Relaxed structures from a DFT study of an O vacancy near the interface of Al2O3 on GaN(0001)

They can include metastable forms and reference structures, such as a clean host or a free molecule. Learned potentials proposed many of the starting structures, and made any amorphous part.

A periodic cell (Al52Ga75H4N75O78, charge +2), relaxed in HSE06:
284
Lattice="11.4785 0 0 -0.4415 11.47 0 -0.3313 -0.3754 23.6772" pbc="T T T"
N 2.555 4.027 0.051
N 7.886 5.5 0.06
N 6.95 8.579 0.121
N 3.878 9.391 0.106
N 6.538 0.191 0.232
N 0.339 1.703 0.194
N 8.749 2.461 0.157
N 10.971 4.765 0.164
N 4.755 6.305 0.162
N 1.679 7.086 0.232
N 10.032 7.825 0.302
N 9.142 10.89 0.316
Ga 5.192 1.513 0.705
Ga 2.15 2.23 0.685
Ga 7.38 3.755 0.721
Ga 2.505 10.637 0.666
Ga 10.48 3.007 0.822
Ga 4.326 4.507 0.758
Ga 1.238 5.259 0.812
Ga 9.595 5.998 0.836
Ga 6.571 6.771 0.769
Ga 3.475 7.603 0.8
Ga 0.327 8.389 0.792
Ga 5.648 9.841 0.806
Ga 10.953 11.358 0.803
Ga 8.295 0.737 0.886
Ga 8.672 9.079 0.895
N 2.109 2.216 2.644
N 2.522 10.641 2.637
N 5.172 1.458 2.656
N 7.389 3.74 2.693
N 4.304 4.508 2.704
N 1.229 5.274 2.739
N 6.526 6.8 2.72
N 3.428 7.584 2.727
N 0.347 8.352 2.729
N 5.628 9.866 2.736
N 10.944 11.386 2.732
N 8.274 0.701 2.796
N 10.496 2.977 2.751
N 9.61 6.02 2.769
N 8.707 9.097 2.807
Ga 3.415 0.942 3.327
Ga 5.63 3.233 3.344
Ga 6.494 0.188 3.371
Ga 0.352 1.704 3.364
Ga 8.716 2.492 3.395
Ga 2.547 3.988 3.361
Ga 10.941 4.758 3.401
Ga 7.832 5.515 3.375
Ga 4.754 6.295 3.352
Ga 1.664 7.064 3.378
Ga 10.053 7.816 3.386
Ga 6.938 8.581 3.404
Ga 3.848 9.376 3.351
Ga 0.788 10.124 3.384
Ga 9.168 10.888 3.403
N 6.495 0.185 5.311
N 3.407 0.937 5.281
N 0.336 1.695 5.312
N 8.719 2.475 5.338
N 5.623 3.228 5.292
N 2.527 3.985 5.311
N 10.928 4.753 5.342
N 7.826 5.523 5.318
N 4.739 6.297 5.3
N 1.648 7.049 5.321
N 10.047 7.814 5.331
N 6.941 8.595 5.34
N 3.845 9.364 5.299
N 0.771 10.109 5.322
N 9.166 10.885 5.342
Ga 5.166 1.451 5.945
Ga 4.299 4.507 5.926
Ga 3.413 7.574 5.942
Ga 11.375 -0.086 5.979
Ga 8.266 0.682 5.963
Ga 2.091 2.202 5.969
Ga 10.493 2.965 5.975
Ga 7.383 3.742 5.959
Ga 1.211 5.266 5.977
Ga 9.592 6.029 5.96
Ga 6.506 6.803 5.951
Ga 0.329 8.325 5.974
Ga 8.723 9.094 5.966
Ga 5.609 9.875 5.956
Ga 2.527 10.631 5.963
N -0.099 -0.103 7.93
N 8.261 0.669 7.913
N 5.15 1.451 7.89
N 2.076 2.194 7.928
N 10.491 2.949 7.93
N 7.378 3.738 7.906
N 4.292 4.51 7.869
N 1.194 5.259 7.944
N 9.577 6.018 7.908
N 6.506 6.818 7.894
N 3.402 7.573 7.893
N 0.325 8.309 7.924
N 8.73 9.089 7.914
N 5.602 9.886 7.901
N 2.51 10.624 7.907
Ga 8.707 2.453 8.53
Ga 5.602 3.228 8.514
Ga 2.546 3.979 8.524
Ga 7.807 5.529 8.543
Ga 4.737 6.298 8.49
Ga 6.943 8.62 8.511
Ga 3.838 9.362 8.535
Ga 6.482 0.203 8.559
Ga 3.404 0.92 8.568
Ga 0.318 1.662 8.6
Ga 10.88 4.746 8.556
Ga 1.652 7.051 8.561
Ga 10.038 7.79 8.556
Ga 0.768 10.079 8.592
Ga 9.166 10.879 8.557
N 4.74 6.309 10.422
N 6.942 8.673 10.449
N 6.449 0.256 10.514
N 3.379 0.903 10.526
N 8.704 2.459 10.469
N 5.586 3.24 10.456
N 2.568 3.97 10.485
N 10.843 4.739 10.533
N 7.763 5.532 10.505
N 1.668 7.014 10.55
N 10.034 7.756 10.509
N 3.822 9.371 10.478
N 9.184 10.884 10.503
N 0.304 1.622 10.596
N 0.776 10.008 10.556
Ga 7.355 3.716 11.044
Ga 1.188 5.203 10.988
Ga 2.089 2.191 11.116
Ga 10.441 2.924 11.112
Ga 4.335 4.549 11.077
Ga 6.468 6.877 11.057
Ga 3.453 7.587 11.076
Ga 8.736 9.11 11.052
Ga 5.587 9.935 11.081
Ga 8.253 0.672 11.157
Ga 5.099 1.511 11.188
Ga 9.497 6.021 11.204
Ga 0.306 8.223 11.217
Ga 2.504 10.597 11.207
Ga -0.543 11.252 11.258
H 8.312 0.63 12.694
O 1.061 4.968 12.83
O 6.495 7.404 12.837
O 7.28 3.346 12.874
O 3.839 7.536 12.892
O 9.013 8.955 12.888
O 5.25 10.057 12.898
O 4.695 1.92 13.017
O 1.868 2.372 12.955
O 4.715 4.741 12.956
O 10.395 2.985 13.068
O 8.949 6.131 13.059
O 0.182 7.797 13.118
O -0.29 10.628 13.055
O 2.493 10.811 13.102
Al 8.063 7.681 13.611
Al 0.58 3.45 13.691
Al 5.601 3.292 13.781
Al 5.223 8.452 13.802
Al 8.714 2.892 13.87
Al 4.03 6.094 13.888
Al 0.835 6.343 13.902
Al 10.52 9.157 13.998
Al 4.084 10.985 14.008
Al 1.06 11.009 14.278
Al 2.968 2.29 14.372
O 8.647 1.318 14.712
O 2.429 6.16 14.73
Al 9.344 5.712 14.753
O -0.317 5.347 14.879
O 6.925 8.636 14.858
O 9.576 7.599 14.993
O 4.223 9.474 15.011
O 5.579 0.475 15.08
O 0.409 0.728 15.095
O 4.165 3.464 15.078
O 5.03 6.868 15.092
O 3.145 0.685 15.205
O 6.702 2.992 15.238
O 1.422 3.072 15.238
O 8.973 4.047 15.152
O 0.619 9.487 15.226
O 9.418 10.225 15.199
Al 10.137 0.492 15.315
Al 7.056 1.207 15.607
O 7.562 5.986 15.719
Al 7.909 9.696 15.91
Al 6.452 7.333 16.109
Al 7.506 4.236 16.303
Al 4.53 0.876 16.548
Al 0.634 1.993 16.491
Al 2.518 6.498 16.457
O 7.317 11.162 16.587
O 10.321 1.559 16.715
Al -0.141 5.194 16.663
Al 4.073 9.211 16.696
Al 4.334 3.893 16.782
O 0.799 6.685 16.83
Al 9.497 7.615 16.763
Al 0.886 8.761 16.826
O 2.659 8.2 16.873
O 9.769 5.916 17.119
O 7.957 8.357 17.1
O 6.211 1.492 17.257
O 5.934 4.507 17.368
O 3.219 5.198 17.43
O 5.343 8.107 17.367
O 3.833 2.319 17.487
O 0.17 3.65 17.466
O 10.659 8.728 17.487
O 3.975 10.803 17.557
O 8.582 3.796 17.794
O 1.349 1.182 17.883
Al 9.602 2.393 18.047
Al 7.247 0.443 18.106
O 1.405 9.753 18.377
Al 9.106 5.339 18.767
O 8.665 1.089 18.852
Al 1.59 -0.074 18.974
Al 5.116 7.722 19.082
Al 3.524 2.389 19.236
Al 5.965 4.682 19.166
Al 10.091 8.799 19.159
O 6.021 10.812 19.23
Al 0.406 3.472 19.332
O 10.739 2.126 19.439
O 2.233 3.646 19.409
Al 2.977 5.355 19.365
O 4.703 6.038 19.395
O 9.622 7.103 19.362
O 8.969 10.149 19.433
Al 4.203 10.65 19.387
O 10.784 4.92 19.466
O 1.709 6.668 19.516
O 3.761 8.857 19.455
Al 1.92 8.5 19.596
O 4.989 3.303 19.738
O 7.575 5.175 19.739
O 3.219 0.532 19.761
Al 7.27 9.738 19.833
Al 10.109 0.483 19.87
O 6.572 8.165 19.906
Al -0.147 6.566 19.959
O 0.09 8.413 20.114
O -0.069 11.132 20.335
O 0.58 3.609 21.309
O 3.088 5.18 21.285
O 2 9.203 21.293
O 4.193 10.717 21.315
O 6.769 2.073 21.397
O 9.38 0.639 21.499
O 3.53 2.365 21.459
Al 5.371 3.047 21.648
O 8.997 3.834 21.601
O 5.84 4.838 21.596
Al 0.235 9.649 21.597
O 7.257 9.805 21.6
Al 3.526 0.592 21.73
Al 7.633 5.133 21.699
O 10.822 6.247 21.662
O 7.984 6.914 21.747
O 4.809 7.701 21.673
O 9.922 9.18 21.745
Al 2.271 3.697 21.851
Al 6.636 8.113 21.865
Al 3.665 9.1 21.938
Al 8.375 2.129 21.965
Al 10.644 4.453 21.978
Al 4.501 5.952 21.995
Al 9.6 7.451 22.163
Al 8.75 10.471 22.199
H 6.27 -0.203 22.893
H -0.058 1.326 22.855
H 1.32 6.687 22.893
N 3.097 0.542 23.563
N 0.415 9.769 23.592
N 5.279 2.894 23.664

A periodic cell (Al52Ga75H4N75O78, charge +1, net moment 1 μB), relaxed in HSE06:
284
Lattice="11.4785 0 0 -0.4415 11.47 0 -0.3313 -0.3754 23.6772" pbc="T T T"
N 8.759 2.453 0.14
N 2.545 3.997 0.052
N 10.971 4.769 0.144
N 7.88 5.492 0.054
N 6.968 8.561 0.144
N 0.79 10.064 0.054
N 6.55 0.175 0.241
N 0.347 1.679 0.211
N 4.756 6.275 0.17
N 3.912 9.373 0.174
N 1.691 7.056 0.259
N 10.045 7.815 0.311
N 9.164 10.885 0.284
Ga 5.185 1.488 0.701
Ga 2.159 2.203 0.715
Ga 7.375 3.738 0.699
Ga 2.547 10.622 0.744
Ga 10.489 3 0.804
Ga 4.32 4.477 0.754
Ga 1.243 5.231 0.81
Ga 9.589 5.987 0.829
Ga 6.569 6.754 0.775
Ga 3.488 7.579 0.823
Ga 5.677 9.83 0.835
Ga 10.966 11.332 0.816
Ga 8.312 0.725 0.869
Ga 0.337 8.329 0.866
Ga 8.688 9.081 0.894
N 5.187 1.444 2.672
N 2.114 2.202 2.675
N 10.504 2.968 2.743
N 7.396 3.727 2.685
N 4.308 4.49 2.71
N 1.233 5.257 2.746
N 6.533 6.787 2.731
N 2.539 10.622 2.701
N 10.954 11.369 2.749
N 8.289 0.689 2.788
N 9.614 6.008 2.769
N 3.437 7.565 2.754
N 0.352 8.322 2.785
N 8.721 9.088 2.812
N 5.647 9.854 2.764
Ga 3.431 0.934 3.348
Ga 5.639 3.218 3.345
Ga 6.509 0.182 3.379
Ga 0.355 1.693 3.373
Ga 8.725 2.481 3.388
Ga 2.553 3.974 3.373
Ga 10.946 4.746 3.403
Ga 7.838 5.498 3.375
Ga 4.764 6.275 3.362
Ga 1.677 7.037 3.404
Ga 10.052 7.798 3.406
Ga 6.953 8.566 3.415
Ga 3.868 9.357 3.378
Ga 0.796 10.107 3.409
Ga 9.177 10.879 3.412
N 6.508 0.178 5.322
N 3.416 0.931 5.302
N 0.34 1.688 5.323
N 8.727 2.467 5.338
N 5.634 3.222 5.299
N 2.534 3.979 5.325
N 10.935 4.746 5.349
N 7.836 5.513 5.322
N 4.751 6.287 5.312
N 1.658 7.036 5.346
N 10.051 7.803 5.348
N 3.859 9.352 5.324
N 0.776 10.099 5.346
N 6.955 8.584 5.352
N 9.173 10.876 5.353
Ga 4.308 4.498 5.935
Ga 11.381 -0.092 5.993
Ga 8.277 0.677 5.972
Ga 5.178 1.445 5.953
Ga 2.096 2.195 5.978
Ga 10.497 2.959 5.984
Ga 7.393 3.735 5.967
Ga 1.216 5.256 5.994
Ga 9.599 6.019 5.975
Ga 6.518 6.793 5.963
Ga 3.425 7.562 5.958
Ga 0.335 8.314 5.99
Ga 8.732 9.086 5.984
Ga 5.624 9.867 5.967
Ga 2.536 10.623 5.975
N -0.094 -0.105 7.942
N 8.271 0.666 7.922
N 5.159 1.45 7.897
N 2.08 2.193 7.936
N 10.496 2.949 7.94
N 7.389 3.738 7.916
N 4.3 4.509 7.876
N 9.585 6.016 7.921
N 6.52 6.812 7.906
N 3.411 7.568 7.906
N 0.329 8.305 7.939
N 8.742 9.085 7.929
N 5.614 9.882 7.912
N 2.517 10.621 7.917
N 1.198 5.256 7.96
Ga 8.715 2.449 8.544
Ga 5.611 3.229 8.52
Ga 2.554 3.978 8.533
Ga 4.749 6.296 8.502
Ga 6.955 8.617 8.527
Ga 3.847 9.36 8.541
Ga 6.489 0.203 8.566
Ga 3.41 0.92 8.572
Ga 0.322 1.661 8.612
Ga 10.883 4.745 8.577
Ga 7.822 5.528 8.568
Ga 1.66 7.052 8.576
Ga 10.046 7.785 8.585
Ga 0.773 10.076 8.604
Ga 9.174 10.874 8.575
N 4.754 6.315 10.429
N 6.451 0.262 10.517
N 3.381 0.911 10.525
N 8.708 2.456 10.48
N 5.595 3.249 10.455
N 2.576 3.976 10.488
N 7.783 5.536 10.533
N 10.042 7.754 10.536
N 6.955 8.674 10.46
N 3.831 9.374 10.479
N 9.189 10.882 10.517
N 0.305 1.625 10.601
N 10.845 4.744 10.55
N 1.676 7.024 10.56
N 0.781 10.011 10.562
Ga 1.195 5.211 10.99
Ga 2.091 2.197 11.122
Ga 10.445 2.926 11.129
Ga 7.362 3.718 11.053
Ga 4.343 4.555 11.085
Ga 6.482 6.879 11.08
Ga 3.464 7.592 11.084
Ga 8.746 9.109 11.088
Ga 5.597 9.937 11.081
Ga 8.255 0.669 11.171
Ga 5.1 1.522 11.188
Ga 0.313 8.233 11.245
Ga 2.511 10.602 11.203
Ga 9.508 6.027 11.274
Ga -0.537 11.254 11.276
H 8.296 0.6 12.706
O 1.069 4.992 12.823
O 6.53 7.407 12.849
O 1.85 2.397 12.95
O 7.276 3.36 12.877
O 3.861 7.548 12.892
O 9.034 8.957 12.919
O 5.27 10.056 12.892
O 4.675 1.969 12.993
O 4.728 4.769 12.952
O 10.385 3.006 13.073
O 8.995 6.156 13.142
O 0.194 7.814 13.138
O -0.276 10.636 13.058
O 2.508 10.819 13.085
Al 0.565 3.494 13.697
Al 8.091 7.686 13.661
Al 5.594 3.314 13.781
Al 5.257 8.451 13.811
Al 8.706 2.94 13.889
Al 4.04 6.112 13.899
Al 0.834 6.354 13.908
Al 4.092 10.966 13.991
Al 10.531 9.172 14.058
Al 1.075 11.058 14.277
Al 2.961 2.319 14.358
O 8.628 1.347 14.703
O 2.433 6.166 14.726
O -0.296 5.334 14.872
Al 9.348 5.779 14.905
O 6.94 8.649 14.859
O 5.55 0.506 15.037
O 0.393 0.79 15.045
O 4.248 9.48 15
O 4.156 3.496 15.061
O 5.045 6.894 15.09
O 9.594 7.663 15.121
O 3.112 0.699 15.176
O 6.683 3.001 15.235
O 1.432 3.123 15.222
O 8.96 4.075 15.171
O 0.655 9.538 15.219
O 9.427 10.278 15.196
Al 10.132 0.537 15.287
Al 7.037 1.202 15.594
O 7.522 5.987 15.722
Al 7.952 9.678 15.919
Al 6.475 7.363 16.131
Al 7.465 4.252 16.295
Al 0.625 2.05 16.449
Al 4.507 0.879 16.527
Al 2.508 6.504 16.451
Al -0.119 5.218 16.647
O 7.274 11.133 16.559
O 10.315 1.608 16.685
Al 4.088 9.208 16.682
Al 4.317 3.904 16.773
O 0.78 6.735 16.814
O 2.679 8.198 16.812
Al 0.921 8.785 16.809
O 9.753 5.892 17.014
Al 9.544 7.664 17.036
O 7.928 8.351 17.111
O 6.179 1.472 17.228
O 5.906 4.502 17.385
O 3.192 5.197 17.418
O 5.337 8.1 17.375
O 3.835 2.334 17.455
O 0.173 3.688 17.451
O 10.713 8.923 17.47
O 3.969 10.796 17.519
O 1.423 1.241 17.759
O 8.533 3.839 17.776
Al 9.556 2.447 17.991
Al 7.182 0.393 18.081
O 1.51 9.707 18.379
Al 9.078 5.371 18.71
Al 1.562 -0.084 18.777
O 8.578 1.153 18.757
O 9.689 7.242 19.077
Al 5.088 7.696 19.077
Al 3.474 2.349 19.197
Al 5.936 4.659 19.191
Al 10.326 9.281 19.176
Al 0.356 3.509 19.318
O 5.945 10.808 19.254
O 10.659 2.192 19.397
O 2.198 3.629 19.395
O 10.728 4.968 19.431
Al 2.939 5.328 19.362
O 4.665 6.015 19.406
O 8.788 10.172 19.407
Al 4.113 10.647 19.38
O 1.666 6.63 19.456
O 3.751 8.828 19.452
O 3.175 0.519 19.637
Al 1.945 8.435 19.634
O -0.432 11.009 19.583
Al 9.972 0.519 19.717
O 4.943 3.267 19.749
O 7.561 5.208 19.723
Al 7.182 9.703 19.844
Al -0.213 6.649 19.859
O 6.52 8.125 19.937
O 0.132 8.459 20.144
O 0.549 3.636 21.287
O 3.071 5.145 21.288
O 4.009 10.672 21.317
O 9.392 0.652 21.433
O 6.778 2.069 21.39
O 2.053 8.755 21.444
O 3.449 2.283 21.464
Al 5.332 2.975 21.629
O 8.986 3.848 21.593
O 5.833 4.798 21.574
O 10.777 6.292 21.587
O 7.27 9.775 21.619
Al 3.22 0.483 21.736
Al 7.624 5.129 21.678
O 8.007 6.916 21.738
O 4.834 7.66 21.727
Al 2.246 3.653 21.836
O 10.012 9.214 21.768
Al 0.414 9.453 21.824
Al 8.387 2.131 21.941
Al 10.627 4.495 21.947
Al 6.642 8.09 21.883
Al 4.493 5.911 21.993
Al 3.689 9.034 22.004
Al 8.785 10.484 22.146
Al 9.606 7.486 22.172
H 6.266 -0.22 22.9
H -0.022 1.288 22.87
H 1.346 6.69 22.919
N 3.105 0.523 23.661
N 5.273 2.869 23.658

A periodic cell (Al52Ga75H4N75O78, charge +1, net moment 1 μB), relaxed in HSE06:
284
Lattice="11.4785 0 0 -0.4415 11.47 0 -0.3313 -0.3754 23.6772" pbc="T T T"
N 3.462 0.937 0.018
N 2.554 4.019 0.058
N 7.888 5.502 0.063
N 6.957 8.577 0.134
N 3.89 9.393 0.138
N 6.55 0.192 0.243
N 0.35 1.706 0.217
N 8.759 2.463 0.154
N 10.976 4.771 0.165
N 4.757 6.298 0.166
N 1.687 7.084 0.242
N 10.043 7.83 0.299
N 9.158 10.892 0.306
Ga 5.195 1.51 0.72
Ga 2.164 2.224 0.721
Ga 7.382 3.752 0.711
Ga 2.521 10.649 0.702
Ga 10.489 3.008 0.818
Ga 4.328 4.498 0.756
Ga 1.248 5.257 0.808
Ga 9.599 6.005 0.828
Ga 6.571 6.768 0.769
Ga 3.482 7.603 0.805
Ga 0.339 8.392 0.8
Ga 5.658 9.846 0.814
Ga 10.968 11.357 0.807
Ga 8.307 0.735 0.876
Ga 8.683 9.084 0.889
N 5.192 1.46 2.687
N 2.114 2.221 2.681
N 7.398 3.741 2.694
N 4.31 4.506 2.711
N 1.236 5.275 2.744
N 6.532 6.8 2.725
N 3.436 7.582 2.738
N 0.353 8.349 2.742
N 5.64 9.867 2.749
N 2.532 10.637 2.676
N 10.952 11.387 2.744
N 8.287 0.701 2.794
N 10.503 2.98 2.754
N 9.617 6.023 2.768
N 8.717 9.098 2.807
Ga 3.43 0.945 3.337
Ga 5.64 3.235 3.349
Ga 6.507 0.191 3.377
Ga 0.357 1.705 3.373
Ga 8.724 2.492 3.391
Ga 2.554 3.992 3.37
Ga 10.948 4.761 3.398
Ga 7.84 5.515 3.371
Ga 4.761 6.292 3.353
Ga 1.671 7.063 3.381
Ga 10.06 7.817 3.385
Ga 6.948 8.581 3.403
Ga 3.86 9.374 3.36
Ga 0.795 10.123 3.393
Ga 9.178 10.89 3.403
N 6.507 0.185 5.321
N 3.415 0.939 5.296
N 0.34 1.697 5.324
N 8.726 2.476 5.34
N 5.632 3.233 5.302
N 2.534 3.989 5.324
N 10.935 4.755 5.345
N 7.835 5.524 5.319
N 4.747 6.298 5.306
N 1.655 7.05 5.329
N 10.053 7.815 5.334
N 6.951 8.594 5.343
N 3.855 9.363 5.311
N 0.776 10.109 5.334
N 9.173 10.885 5.347
Ga 5.175 1.453 5.947
Ga 4.306 4.509 5.93
Ga 3.42 7.574 5.945
Ga 11.381 -0.084 5.984
Ga 8.275 0.684 5.965
Ga 2.097 2.204 5.972
Ga 10.498 2.967 5.976
Ga 7.392 3.744 5.96
Ga 1.216 5.269 5.981
Ga 9.6 6.03 5.961
Ga 6.515 6.804 5.951
Ga 0.336 8.325 5.977
Ga 8.731 9.095 5.968
Ga 5.619 9.875 5.958
Ga 2.534 10.632 5.966
N -0.093 -0.101 7.936
N 8.269 0.671 7.917
N 5.157 1.453 7.894
N 2.081 2.197 7.934
N 10.496 2.952 7.934
N 7.386 3.74 7.909
N 4.297 4.513 7.874
N 9.584 6.021 7.91
N 6.514 6.819 7.896
N 3.408 7.574 7.897
N 0.33 8.31 7.929
N 8.739 9.09 7.917
N 5.609 9.886 7.905
N 2.516 10.625 7.912
N 1.198 5.261 7.95
Ga 8.713 2.455 8.533
Ga 5.608 3.231 8.513
Ga 2.552 3.982 8.527
Ga 7.816 5.531 8.546
Ga 4.745 6.3 8.491
Ga 6.951 8.622 8.512
Ga 3.844 9.363 8.536
Ga 6.488 0.205 8.559
Ga 3.41 0.922 8.568
Ga 0.323 1.664 8.604
Ga 10.885 4.748 8.56
Ga 1.658 7.054 8.565
Ga 10.045 7.791 8.563
Ga 0.774 10.08 8.595
Ga 9.173 10.88 8.56
N 4.748 6.313 10.422
N 6.95 8.675 10.449
N 6.452 0.258 10.512
N 3.382 0.906 10.525
N 8.707 2.459 10.471
N 5.592 3.245 10.452
N 2.572 3.974 10.487
N 10.847 4.741 10.537
N 7.772 5.534 10.509
N 10.04 7.756 10.515
N 3.828 9.372 10.477
N 9.19 10.885 10.505
N 0.307 1.625 10.598
N 1.673 7.018 10.553
N 0.781 10.009 10.557
Ga 7.359 3.718 11.045
Ga 1.192 5.207 10.991
Ga 2.093 2.194 11.119
Ga 10.443 2.925 11.117
Ga 4.341 4.552 11.077
Ga 6.476 6.879 11.058
Ga 3.46 7.589 11.077
Ga 8.743 9.111 11.059
Ga 5.593 9.936 11.079
Ga 8.256 0.671 11.158
Ga 5.103 1.517 11.186
Ga 9.503 6.023 11.22
Ga 0.312 8.228 11.227
Ga 2.509 10.598 11.206
Ga -0.536 11.254 11.264
H 8.309 0.612 12.693
O 1.055 4.976 12.829
O 6.512 7.405 12.832
O 7.277 3.352 12.871
O 4.719 4.752 12.949
O 3.847 7.537 12.889
O 9.025 8.959 12.892
O 5.259 10.053 12.894
O 4.692 1.94 12.999
O 1.86 2.382 12.953
O 10.385 2.991 13.067
O 8.963 6.135 13.076
O 0.189 7.804 13.125
O -0.279 10.632 13.053
O 2.499 10.806 13.095
Al 8.076 7.685 13.62
Al 0.567 3.462 13.692
Al 5.593 3.299 13.779
Al 5.238 8.445 13.803
Al 8.702 2.902 13.877
Al 4.03 6.097 13.89
Al 0.83 6.345 13.91
Al 10.53 9.171 14.013
Al 4.085 10.966 14.002
Al 1.068 11.039 14.29
Al 2.951 2.303 14.378
O 8.621 1.317 14.697
O 2.429 6.157 14.727
Al 9.338 5.722 14.788
O 6.93 8.638 14.848
O -0.319 5.339 14.878
O 9.582 7.613 15.012
O 4.238 9.466 15.005
O 5.551 0.494 15.062
O 0.38 0.759 15.063
O 4.157 3.479 15.065
O 5.045 6.871 15.077
O 3.11 0.682 15.187
O 6.692 2.998 15.234
O 1.417 3.088 15.23
O 8.968 4.048 15.158
O 0.619 9.514 15.231
O 9.411 10.24 15.197
Al 10.118 0.508 15.305
Al 7.035 1.206 15.605
O 7.553 5.98 15.705
Al 7.907 9.695 15.908
Al 6.462 7.336 16.111
Al 7.491 4.239 16.307
Al 4.511 0.868 16.548
Al 0.608 2.015 16.474
Al 2.506 6.494 16.457
O 7.285 11.151 16.576
O 10.289 1.595 16.689
Al -0.146 5.203 16.665
Al 4.081 9.199 16.693
Al 4.329 3.895 16.777
O 0.784 6.702 16.814
Al 9.512 7.64 16.797
O 2.663 8.194 16.836
Al 0.895 8.779 16.832
O 9.757 5.923 17.095
O 7.946 8.346 17.082
O 6.198 1.49 17.248
O 5.926 4.506 17.375
O 3.212 5.194 17.419
O 5.344 8.086 17.364
O 3.823 2.325 17.459
O 0.172 3.662 17.456
O 10.662 8.776 17.49
O 3.994 10.788 17.523
O 1.317 1.163 17.817
O 8.566 3.816 17.791
Al 9.574 2.406 18.038
Al 7.216 0.425 18.105
O 1.446 9.729 18.371
O 8.642 1.091 18.819
Al 9.096 5.363 18.762
Al 1.581 -0.08 18.917
Al 5.102 7.715 19.083
Al 3.519 2.354 19.221
Al 5.953 4.67 19.186
Al 10.118 8.87 19.185
Al 0.391 3.478 19.329
O 9.625 7.14 19.32
O 5.983 10.82 19.251
O 10.707 2.146 19.421
O 2.223 3.622 19.392
O 10.77 4.935 19.444
Al 2.968 5.325 19.367
O 4.69 6.027 19.4
O 3.755 8.848 19.431
O 8.894 10.14 19.413
Al 4.148 10.67 19.394
O 1.7 6.628 19.482
O 3.238 0.538 19.604
Al 1.93 8.455 19.602
O 4.972 3.285 19.737
O 7.568 5.186 19.739
Al 10.085 0.475 19.822
Al 7.227 9.737 19.849
Al -0.154 6.581 19.94
O 6.551 8.156 19.917
O 0.106 8.407 20.095
O -0.193 11.064 20.128
O 0.571 3.621 21.3
O 3.086 5.147 21.285
O 2.004 8.962 21.347
O 4.059 10.714 21.317
O 6.784 2.082 21.393
O 9.382 0.641 21.475
O 3.496 2.309 21.463
Al 5.342 2.991 21.645
O 8.999 3.842 21.603
O 5.835 4.813 21.588
O 10.815 6.253 21.646
Al 0.32 9.7 21.61
O 7.264 9.793 21.616
Al 7.627 5.13 21.697
O 7.997 6.917 21.75
O 4.814 7.687 21.693
O 9.967 9.201 21.735
Al 3.223 0.506 21.771
Al 2.268 3.654 21.847
Al 6.637 8.104 21.875
Al 8.387 2.13 21.957
Al 10.644 4.465 21.977
Al 4.497 5.931 21.991
Al 3.656 9.081 21.962
Al 9.617 7.472 22.155
Al 8.771 10.474 22.18
H 6.253 -0.192 22.901
H -0.005 1.318 22.875
H 1.335 6.705 22.903
N 0.434 9.761 23.635
N 5.286 2.889 23.672
